Relaxed point defects in Sr7W4O19 (C2/m)

Each is one defect in a periodic cell, named by the atoms that it adds and removes. Nearby atoms may have rearranged, and its site needn't be the most stable one. Unless it was free, the lattice is the bulk crystal's, which may come from another functional.

One interstitial S atom (O57SSr21W12, charge -1, atomic moments summing to 0.7 μB), loosely relaxed in r2SCAN:
91
Lattice="-1.4906 0 10.3359 6.8632 -8.3958 0.0035 6.8632 8.3958 0.0035" pbc="T T T"
Sr 13.706 0.002 0.009
Sr 6.884 2.746 0.039
O 6.841 5.314 0.003
Sr 2.79 -2.854 0.895
Sr 9.629 0.014 0.851
Sr 2.699 2.792 0.905
O 5.067 -4.177 1.067
O 9.341 -2.591 1.097
O 2.415 0.184 1.141
O 9.322 2.822 1.155
O 11.936 -1.429 1.261
O 4.867 -1.27 1.338
O 4.87 4.262 1.35
O 5.056 1.434 1.361
O 11.746 1.493 1.38
W 6.067 -5.565 1.848
W 6.091 5.545 1.847
W 6.085 -0.006 1.876
O 7.651 6.737 2.033
O 7.661 -4.342 2.094
O 7.286 -1.532 2.243
O 7.651 1.159 2.232
O 7.282 -7.062 2.347
O 7.312 4.02 2.29
W 8.809 -2.756 2.849
W 1.901 -0.008 2.919
W 8.818 2.785 2.926
O 5.513 -5.104 3.482
O 2.917 -4.161 3.479
Sr 5.216 -2.706 3.472
O 3.061 -1.3 3.513
O 9.756 -1.313 3.46
Sr 11.953 -0.129 3.451
Sr 5.231 2.813 3.493
O 3.123 4.381 3.476
O 2.873 1.374 3.635
O 9.93 1.528 3.648
O 5.682 0.077 3.69
O 5.69 5.654 3.657
O 0.685 -0.457 4.306
O 7.663 -2.83 4.43
O 7.608 2.697 4.459
Sr 8.106 0.066 4.708
Sr 8.114 5.6 4.688
Sr 8.434 -5.251 4.87
S 6.435 -6.916 5.13
Sr 4.119 -5.447 5.61
Sr 4.103 0.065 5.636
Sr 4.159 5.579 5.699
O 4.61 -2.831 5.889
O 4.561 2.757 5.875
O 11.418 -0.452 5.959
O 6.535 -5.095 6.746
O 2.428 -1.403 6.731
O 6.543 0.121 6.658
O 9.3 1.348 6.707
O 6.56 5.583 6.726
O 2.35 1.497 6.81
O 9.17 4.293 6.777
Sr 6.985 -2.717 6.873
O 9.12 -1.345 6.855
Sr 7.019 2.808 6.854
Sr 0.217 -0.267 6.968
O 2.473 4.251 6.968
W 3.415 -2.797 7.431
W 10.287 -0.037 7.388
W 3.439 2.773 7.511
O 4.878 -7.031 7.899
O 4.906 -1.475 8.046
O 4.951 3.98 8.11
O 4.543 -4.311 8.229
O 4.618 1.22 8.15
O 4.631 6.739 8.245
W 6.145 -5.591 8.467
W 6.148 -0.003 8.468
W 6.151 5.507 8.553
O 0.469 1.47 8.865
O 7.331 -1.29 9.006
O 7.198 1.415 9.014
O 7.399 4.239 9.035
O 7.169 -4.191 9.152
O 2.865 -2.533 9.164
O 0.304 -1.471 9.159
O 9.824 0.101 9.194
O 2.893 2.828 9.267
Sr 9.47 -2.818 9.429
Sr 9.543 2.744 9.436
Sr 2.615 0.018 9.496
O 5.371 -5.801 10.287
Sr 5.359 -2.784 10.31
O 5.355 -0.06 10.336

One interstitial S atom (O57SSr21W12, charge +1, atomic moments summing to 0.7 μB), loosely relaxed in r2SCAN:
91
Lattice="-1.4906 0 10.3359 6.8632 -8.3958 0.0035 6.8632 8.3958 0.0035" pbc="T T T"
O 6.827 -5.441 0.012
O 6.888 0.06 0.012
Sr 2.799 -2.867 0.82
Sr 9.55 0.03 0.841
O 2.671 -0.133 0.885
Sr 2.759 2.906 0.873
O 9.382 -2.789 1.146
O 9.392 2.73 1.139
O 5.104 -1.429 1.344
O 11.92 1.415 1.314
O 5.078 4.181 1.282
O 4.94 -4.263 1.416
O 11.834 -1.464 1.385
O 4.921 1.327 1.351
W 6.116 5.566 1.848
W 6.118 -5.575 1.86
W 6.095 0.024 1.855
O 7.675 -6.934 2.086
O 7.4 1.49 2.23
O 7.694 4.415 2.154
O 7.469 -4.173 2.261
O 7.649 -1.215 2.257
O 7.461 7.152 2.257
W 2.118 -0.064 2.577
W 8.857 -2.76 2.91
W 8.847 2.787 2.898
O 3.02 -1.444 3.363
Sr 11.87 0.013 3.431
Sr 5.24 -2.794 3.5
O 2.996 1.271 3.534
O 9.804 1.365 3.528
Sr 5.212 2.775 3.496
O 3.031 4.238 3.497
O 3.106 -4.349 3.605
O 5.708 5.401 3.625
O 5.772 -5.726 3.679
O 9.932 -1.49 3.669
O 5.69 -0.034 3.674
O 7.627 -2.782 4.438
O 7.61 2.875 4.402
Sr 8.135 -5.357 4.722
Sr 8.08 -0.039 4.67
S 0.884 0.202 4.659
Sr 8.15 5.408 4.701
O 6.763 7.434 4.977
Sr 4.121 -0.012 5.635
Sr 4.155 -5.632 5.663
Sr 4.195 5.583 5.663
O 4.621 -2.711 5.898
O 11.373 0.224 5.901
O 4.598 2.846 5.912
O 6.542 -0.025 6.644
O 6.576 -5.59 6.711
O 2.317 -1.466 6.74
O 6.558 5.311 6.689
O 9.201 -4.228 6.776
O 9.221 -1.354 6.758
O 9.144 1.381 6.845
Sr 7.001 2.774 6.839
O 9.279 4.204 6.794
Sr 6.998 -2.759 6.856
O 2.403 1.409 6.878
Sr -0.129 0.115 7.178
W 3.395 -2.776 7.404
W 10.22 0.024 7.404
W 3.4 2.83 7.443
O 4.823 7.012 7.963
O 4.833 -4.116 8.087
O 4.645 -1.234 8.122
O 4.835 1.469 8.111
O 4.689 -6.865 8.171
O 4.619 4.331 8.199
W 6.15 -5.5 8.513
W 6.145 0.027 8.452
W 6.156 5.556 8.463
O 0.425 -1.484 8.943
O 7.317 -4.186 9.029
O 7.204 -1.38 8.997
O 7.311 1.337 9.001
O 0.33 1.506 9.14
O 7.204 4.174 9.074
O 2.899 -2.848 9.181
O 9.775 -0.075 9.206
O 2.878 2.751 9.21
Sr 2.705 0.073 9.282
Sr 9.532 -2.747 9.411
Sr 9.525 2.791 9.394
Sr 5.374 -2.752 10.334
Sr 12.136 -0.003 10.329
Sr 5.39 2.784 10.327
O 5.368 5.726 10.326

One interstitial S atom (O57SSr21W12, charge +3, atomic moments summing to 0.8 μB), loosely relaxed in r2SCAN:
91
Lattice="-1.4906 0 10.3359 6.8632 -8.3958 0.0035 6.8632 8.3958 0.0035" pbc="T T T"
O 6.864 0.009 0.045
O 6.689 5.647 0.011
O 6.927 -5.491 0.1
Sr 2.8 -2.789 0.825
Sr 9.544 0.113 0.814
Sr 2.68 2.719 0.814
O 9.412 -2.915 0.973
O 2.45 -0.088 1.152
O 9.345 2.876 1.169
O 4.896 1.349 1.3
O 11.814 1.394 1.277
O 5.042 -4.2 1.4
O 5.077 -1.434 1.39
O 11.561 -1.533 1.516
O 4.835 4.304 1.495
W 6.022 -5.674 1.841
W 6.255 5.623 1.823
W 6.035 0.042 1.854
O 7.533 -6.916 2.21
O 7.365 1.554 2.208
O 7.264 7.11 2.217
O 7.731 -1.022 2.333
O 7.532 4.393 2.26
O 7.61 -4.343 2.505
W 10.319 -2.813 2.567
S 7.86 -2.813 2.898
W 1.954 0.045 2.926
W 8.825 2.728 2.932
Sr 4.901 -2.811 3.531
O 2.856 -1.443 3.498
Sr 12.109 0.029 3.549
O 9.836 1.348 3.493
Sr 5.276 2.718 3.535
O 3.056 1.308 3.581
O 3.219 4.126 3.621
O 9.842 4.085 3.64
O 5.492 5.578 3.629
O 5.651 -5.69 3.657
O 10.078 -1.443 3.738
O 5.66 0.003 3.667
O 7.355 -2.703 4.353
O 0.75 0.038 4.435
O 7.618 2.837 4.449
Sr 8.129 -5.652 4.703
Sr 8.123 -0.047 4.705
Sr 8.093 5.526 4.741
Sr 4.093 -5.636 5.671
Sr 4.106 -0.015 5.685
Sr 4.13 5.557 5.768
O 4.568 -2.761 5.932
O 11.463 0.124 5.965
O 4.601 2.779 5.952
O 6.505 -5.658 6.644
O 6.563 5.548 6.642
O 9.156 -4.277 6.729
O 6.514 -0.01 6.657
O 2.289 -1.465 6.781
O 9.203 -1.367 6.77
Sr 0.131 0.002 6.839
O 2.329 1.404 6.81
O 9.158 1.352 6.81
Sr 6.984 2.76 6.846
O 9.193 4.212 6.831
Sr 6.944 -2.799 6.861
W 3.354 -2.797 7.431
W 10.222 0.009 7.43
W 3.354 2.785 7.416
O 4.741 -4.196 8.111
O 4.642 -1.297 8.137
O 4.711 1.377 8.146
O 4.645 4.328 8.102
O 4.77 6.992 8.055
O 4.613 -6.854 8.224
W 6.113 -5.589 8.438
W 6.115 5.595 8.407
W 6.108 0.001 8.458
O 7.24 -4.238 8.939
O 0.34 -1.468 9.045
O 7.184 -1.389 8.984
O 0.317 1.41 9.006
O 7.226 1.362 9.013
O 7.137 4.22 9.062
O 2.859 -2.823 9.217
O 9.737 -0.09 9.208
O 2.86 2.82 9.195
Sr 9.475 -2.786 9.32
Sr 2.621 0.013 9.374
Sr 9.462 2.835 9.351
Sr 5.331 -2.797 10.248
Sr 5.369 -8.354 10.26
Sr 5.316 2.756 10.283

One interstitial S atom (O57SSr21W12, charge +5, atomic moments summing to 0.9 μB), loosely relaxed in r2SCAN:
91
Lattice="-1.4906 0 10.3359 6.8632 -8.3958 0.0035 6.8632 8.3958 0.0035" pbc="T T T"
O 6.749 0.003 0.039
O 6.926 -5.658 0.149
O 6.928 5.664 0.149
Sr 2.714 -2.85 0.799
Sr 9.653 0.002 0.807
Sr 2.712 2.852 0.801
O 2.612 -0.009 1.001
O 9.283 -2.825 1.176
O 9.281 2.822 1.175
O 4.921 -4.181 1.338
O 11.792 -1.444 1.332
O 11.804 1.433 1.338
O 4.93 4.172 1.34
O 4.821 -1.282 1.514
O 4.812 1.276 1.514
W 5.957 -5.538 1.832
W 6.293 0.001 1.83
W 5.956 5.537 1.831
O 7.448 -7.167 2.345
O 7.52 -4.358 2.282
O 7.427 -1.375 2.28
O 7.409 1.393 2.28
O 7.535 4.378 2.282
O 7.414 7.203 2.341
W 3.521 -0.004 2.576
W 8.869 -2.873 2.966
S 1.125 0.009 3.013
W 8.868 2.872 2.965
Sr 11.807 -0.003 3.526
O 3.088 -4.246 3.6
Sr 5.27 -2.834 3.577
O 3.202 -1.464 3.633
O 9.807 -1.444 3.581
O 5.479 -0.005 3.648
O 9.8 1.436 3.573
O 3.206 1.451 3.642
Sr 5.267 2.83 3.577
O 3.082 4.237 3.595
O 5.692 -5.636 3.659
O 5.693 5.634 3.658
O 7.629 -2.882 4.433
O 0.604 0.011 4.422
O 7.627 2.891 4.431
Sr 8.15 -5.575 4.737
Sr 8.098 -0.004 4.738
Sr 8.15 5.574 4.736
Sr 4.127 -5.583 5.692
Sr 4.125 5.58 5.692
Sr 4.139 0 5.795
O 4.621 -2.882 5.99
O 11.476 0.001 5.951
O 4.619 2.887 5.99
O 6.584 -0.002 6.643
O 6.533 -5.561 6.664
O 6.532 5.56 6.662
O 9.185 -4.22 6.836
O 2.334 -1.459 6.768
O 9.196 -1.36 6.787
O 9.194 1.358 6.784
O 2.335 1.459 6.77
O 9.188 4.22 6.835
Sr 7.004 -2.81 6.856
Sr 0.109 0.001 6.904
Sr 7.004 2.809 6.854
W 3.368 -2.813 7.443
W 10.23 0.001 7.424
W 3.367 2.814 7.445
O 4.707 -6.941 8.147
O 4.728 -1.33 8.105
O 4.733 1.335 8.102
O 4.711 6.946 8.147
O 4.67 -4.297 8.233
O 4.665 4.303 8.234
W 6.131 -5.592 8.444
W 6.14 0 8.406
W 6.132 5.592 8.442
O 7.207 -4.221 9.034
O 0.354 -1.435 8.993
O 0.351 1.434 8.996
O 7.205 4.22 9.033
O 7.194 -1.355 9.066
O 7.197 1.354 9.063
O 2.882 -2.746 9.222
O 9.733 -0.001 9.203
O 2.883 2.743 9.224
Sr 9.444 -2.785 9.333
Sr 2.651 0.001 9.318
Sr 9.446 2.789 9.332
Sr 5.364 -2.82 10.276
Sr 12.19 0.002 10.26
Sr 5.365 2.819 10.274
